Relaxed structures from a DFT study of the CsCl-type NiAl(110) / 3.4 F atoms per nm² / CsCl-type NiAl(110) junction

They can include metastable forms and reference structures, such as a clean host or a free molecule. Learned potentials proposed many of the starting structures, and made any amorphous part.

One of the parted halves (Al25FNi24), relaxed in r2SCAN with the first 20 atoms held:
50
Lattice="7.0148 0 0 2.3382 8.267 0 0 0 32" pbc="T T F"
Ni 3.603 0.078 22.565
Al 5.941 0.904 22.565
Ni 1.265 1.731 22.565
Al 3.603 2.558 22.565
Ni 5.941 3.384 22.565
Al 1.265 4.211 22.565
Ni 3.603 5.038 22.565
Al 5.941 5.864 22.565
Ni 8.28 6.691 22.565
Al 3.603 7.518 22.565
Ni 0.096 0.078 24.59
Al 2.434 0.904 24.59
Ni 4.772 1.731 24.59
Al 7.11 2.558 24.59
Ni 2.434 3.384 24.59
Al 4.772 4.211 24.59
Ni 7.11 5.038 24.59
Al 2.434 5.864 24.59
Ni 4.772 6.691 24.59
Al 7.11 7.518 24.59
F 7.915 6.253 15.312
Al 2.461 0.899 16.399
Al 2.357 5.825 16.403
Al 7.091 7.509 16.422
Al 7.159 2.539 16.488
Al 4.752 4.242 16.47
Ni 4.831 1.749 16.607
Ni 2.528 3.308 16.648
Ni 4.615 6.756 16.642
Ni 0.117 0.105 16.69
Al 1.236 4.232 18.429
Al 5.96 5.849 18.411
Ni 3.613 0.058 18.538
Ni 3.577 5.042 18.547
Ni 8.288 6.713 18.53
Al 5.948 0.917 18.556
Ni 1.298 1.743 18.578
Al 3.629 2.536 18.557
Ni 5.935 3.389 18.553
Al 3.596 7.537 18.583
Ni 2.416 3.394 20.52
Al 4.765 4.211 20.549
Ni 7.099 5.04 20.482
Ni 4.789 6.668 20.528
Al 7.108 7.512 20.548
Ni 0.091 0.075 20.567
Al 2.443 0.899 20.563
Ni 4.777 1.73 20.566
Al 7.113 2.564 20.553
Al 2.427 5.862 20.553
